Crystal record: Li2Mg2TlGaO6 (C2)

Li2Mg2TlGaO6 was modelled from LiMgInO3 (Imm2; itself a constructed crystal) by replacing 50% of the In by Ga in an ordered pattern, then replacing In by Tl.

How was it computed?
HSE06: hybrid DFT (our DFT code), gave the structure
r2SCAN: meta-GGA DFT (our DFT code), relaxed for itself
MACE-MPA-0: machine-learned potential, relaxed for itself

Computing times, on virtual CPUs of a shared AMD EPYC server
Method | k-points | One run
HSE06 (our DFT code) | 6×6×6 | 2.3 min on 4 CPUs
r2SCAN (our DFT code) | 6×6×6 | 84 s on 1 CPU
LAK (VASP) | 6×6×6 | not given
TASK (VASP) | 6×6×6 | not given
DD-r2SCANH (VASP) | 3×3×3 | not given
HSE06+BSE (VASP) | 8×7×8 | not given
MACE-MPA-0 | n/a | under 1 s on 1 CPU
One run is the wall time to compute the 12-atom cell from scratch, at fixed geometry with those k-points, plus any analysis of its bands, orbitals and charges, which differs between methods. One run of DD-r2SCANH (VASP) leaves out the run for its permittivity. The time of a method with +BSE in its name includes its semilocal bands and screening, but not the run whose gap it borrows.

Spin-orbit coupling is left out of the properties listed below, though the crystal holds Tl.

What does the calculation predict?
Property | HSE06 | r2SCAN | MACE-MPA-0
Band gap (eV) | 3.20 | 2.25 | n/a
Formation energy (eV/atom) | −1.929 | −2.083 | −2.013
Volume per atom (Å³) | 9.85 | 9.89 | 10.29
Bulk modulus (GPa) | n/a | n/a | 113
Harmonic-mean electron mass (m_e) | n/a | 0.332 | n/a

In HSE06 the gap is indirect. The hybrid DD-r2SCANH in the program VASP disagrees on the band gap, giving 4.31 eV. Local-orbital PBEsol in the program CP2K disagrees on the band gap, giving 1.43 eV. Excitons were added by the Bethe-Salpeter equation (HSE06+BSE, in VASP), on r2SCAN bands moved rigidly to the gap of HSE06. The equation's k-mesh and limited bands can put its refractive index 5% off, or 10% near the absorption edge. HSE06's gap is often 1 to 3 eV too narrow in a wide-gap crystal, and about 1 eV in a thin film, which puts the excitons too low by as much, and an index up to 15% too high. In HSE06+BSE, the mean refractive index at 589 nm is 2.08.

What is known of its stability?
At 0 K, HSE06 finds no imaginary vibration at the zone centre.

Where are the atoms?
data_Li2Mg2TlGaO6
_symmetry_space_group_name_H-M 'C2'
_symmetry_Int_Tables_number 5
_cell_length_a 5.231
_cell_length_b 9.125
_cell_length_c 5.203
_cell_angle_alpha 90
_cell_angle_beta 107.96
_cell_angle_gamma 90
loop_
_atom_site_label
_atom_site_fract_x
_atom_site_fract_y
_atom_site_fract_z
Li1 0 0.0025 0
Li2 0 0.5167 0.5
O1 0.2281 0.5104 0.2378
O2 0.2305 0.8344 0.2368
O3 0.2669 0.189 0.2314
Mg1 0 0.8437 0.5
Mg2 0 0.3475 0
Ga1 0 0.6752 0
Tl1 0 0.1715 0.5